Relaxed surfaces of Ag5Ga6O12 (Pmmn)

Miller indices refer to the conventional cell with roughly a = 8.9 Å, b = 12.3 Å, c = 5.2 Å. A slab's termination, or an adsorbate's site, needn't be the most stable one. Unless it was free, the lattice is the bulk crystal's, which may come from another functional.

A (001) slab (20 Ag, 24 Ga and 48 O atoms), relaxed in r2SCAN:
92
Lattice="8.9256 0 0 0 12.2703 0 0 0 23.925" pbc="T T F"
O 6.694 1.02 7.212
Ag 0.734 3.068 7.234
Ag 3.729 3.068 7.234
Ag 6.694 3.068 7.153
O 6.694 5.115 7.212
O 0.732 1.01 7.275
O 3.731 1.01 7.275
O 0.732 5.125 7.275
O 3.731 5.125 7.275
Ga 5.234 0.179 8.132
Ga 8.155 0.179 8.132
Ga 5.234 5.956 8.132
Ga 8.155 5.956 8.132
Ga 2.231 0.267 8.19
Ga 2.231 5.868 8.19
O 0.746 7.11 8.843
O 3.717 7.11 8.843
O 6.694 7.051 8.845
O 0.746 11.295 8.843
O 3.717 11.295 8.843
O 6.694 11.354 8.845
Ag 0.749 9.203 8.928
Ag 3.714 9.203 8.928
O 2.231 1.044 9.913
O 5.187 1.026 9.882
O 8.201 1.026 9.882
Ag 5.156 3.068 9.861
Ag 8.233 3.068 9.861
O 2.231 5.091 9.913
O 5.187 5.109 9.882
O 8.201 5.109 9.882
Ga 6.694 6.201 10.619
Ga 6.694 12.204 10.619
Ga 0.778 0.021 10.672
Ga 3.685 0.021 10.672
Ga 0.778 6.114 10.672
Ga 3.685 6.114 10.672
O 5.192 7.142 11.483
O 8.197 7.142 11.483
Ag 2.231 9.203 11.538
Ag 5.216 9.203 11.485
Ag 8.172 9.203 11.485
O 5.192 11.263 11.483
O 8.197 11.263 11.483
O 2.231 7.128 11.554
O 2.231 11.278 11.554
O 0.729 1.007 12.442
O 3.734 1.007 12.442
O 6.694 0.992 12.371
Ag 0.754 3.068 12.44
Ag 3.709 3.068 12.44
Ag 6.694 3.068 12.387
O 0.729 5.128 12.442
O 3.734 5.128 12.442
O 6.694 5.143 12.371
Ga 2.231 0.066 13.306
Ga 2.231 6.069 13.306
Ga 5.241 6.156 13.253
Ga 8.147 6.156 13.253
Ga 5.241 12.249 13.253
Ga 8.147 12.249 13.253
O 0.724 7.161 14.043
O 3.738 7.161 14.043
O 6.694 7.179 14.012
O 0.724 11.244 14.043
O 3.738 11.244 14.043
O 6.694 11.226 14.012
Ag 0.693 9.203 14.064
Ag 3.77 9.203 14.064
Ag 5.211 3.068 14.997
Ag 8.177 3.068 14.997
O 2.231 0.916 15.08
O 5.208 0.975 15.082
O 8.18 0.975 15.082
O 2.231 5.219 15.08
O 5.208 5.16 15.082
O 8.18 5.16 15.082
Ga 6.694 6.402 15.735
Ga 6.694 12.003 15.735
Ga 0.771 6.315 15.793
Ga 3.692 6.315 15.793
Ga 0.771 12.091 15.793
Ga 3.692 12.091 15.793
O 5.195 7.145 16.65
O 8.193 7.145 16.65
O 5.195 11.261 16.65
O 8.193 11.261 16.65
O 2.231 7.156 16.713
Ag 5.197 9.203 16.691
Ag 8.192 9.203 16.691
O 2.231 11.25 16.713
Ag 2.231 9.203 16.772

A (001) slab (20 Ag, 24 Ga and 48 O atoms), relaxed in r2SCAN:
92
Lattice="8.9256 0 0 0 12.2703 0 0 0 23.8429" pbc="T T F"
O 2.231 0.731 7.123
O 2.231 5.404 7.123
O 5.209 0.998 7.212
O 8.179 0.998 7.212
Ag 5.209 3.068 7.169
Ag 8.179 3.068 7.169
O 5.209 5.137 7.212
O 8.179 5.137 7.212
Ga 0.763 0.185 8.055
Ga 3.7 0.185 8.055
Ga 6.694 0.219 8.064
Ga 0.763 5.95 8.055
Ga 3.7 5.95 8.055
Ga 6.694 5.917 8.064
O 5.205 7.125 8.778
O 8.183 7.125 8.778
O 5.205 11.28 8.778
O 8.183 11.28 8.778
Ag 5.215 9.203 8.873
Ag 8.174 9.203 8.873
O 2.231 7.161 8.971
O 2.231 11.244 8.971
Ag 2.231 9.203 9.057
O 0.731 1.008 9.821
O 3.732 1.008 9.821
O 6.694 1 9.815
Ag 0.748 3.068 9.816
Ag 3.715 3.068 9.816
Ag 6.694 3.068 9.795
O 0.731 5.128 9.821
O 3.732 5.128 9.821
O 6.694 5.135 9.815
Ga 5.231 6.216 10.633
Ga 8.158 6.216 10.633
Ga 5.231 12.19 10.633
Ga 8.158 12.19 10.633
Ga 2.231 0.01 10.682
Ga 2.231 6.125 10.682
O 0.723 7.146 11.489
O 3.74 7.146 11.489
O 6.694 7.145 11.471
Ag 0.691 9.203 11.498
Ag 3.772 9.203 11.498
O 0.723 11.26 11.489
O 3.74 11.26 11.489
O 6.694 11.26 11.471
Ag 5.153 3.068 12.345
Ag 8.235 3.068 12.345
O 2.231 1.01 12.372
O 5.186 1.011 12.354
O 8.202 1.011 12.354
O 2.231 5.125 12.372
O 5.186 5.124 12.354
O 8.202 5.124 12.354
Ga 0.768 0.08 13.209
Ga 3.695 0.08 13.209
Ga 0.768 6.055 13.209
Ga 3.695 6.055 13.209
Ga 6.694 6.145 13.161
Ga 6.694 12.26 13.161
O 2.231 7.135 14.028
O 5.194 7.143 14.022
O 8.194 7.143 14.022
Ag 2.231 9.203 14.048
Ag 5.211 9.203 14.027
Ag 8.178 9.203 14.027
O 2.231 11.27 14.028
O 5.194 11.263 14.022
O 8.194 11.263 14.022
Ag 6.694 3.068 14.786
O 6.694 1.026 14.872
O 6.694 5.109 14.872
Ag 0.752 3.068 14.969
Ag 3.711 3.068 14.969
O 0.742 0.99 15.065
O 3.721 0.99 15.065
O 0.742 5.145 15.065
O 3.721 5.145 15.065
Ga 5.226 6.321 15.787
Ga 8.163 6.321 15.787
Ga 2.231 6.354 15.779
Ga 2.231 12.052 15.779
Ga 5.226 12.085 15.787
Ga 8.163 12.085 15.787
O 0.746 7.133 16.631
O 3.717 7.133 16.631
O 0.746 11.272 16.631
O 3.717 11.272 16.631
O 6.694 6.866 16.719
Ag 0.746 9.203 16.674
Ag 3.717 9.203 16.674
O 6.694 11.539 16.719
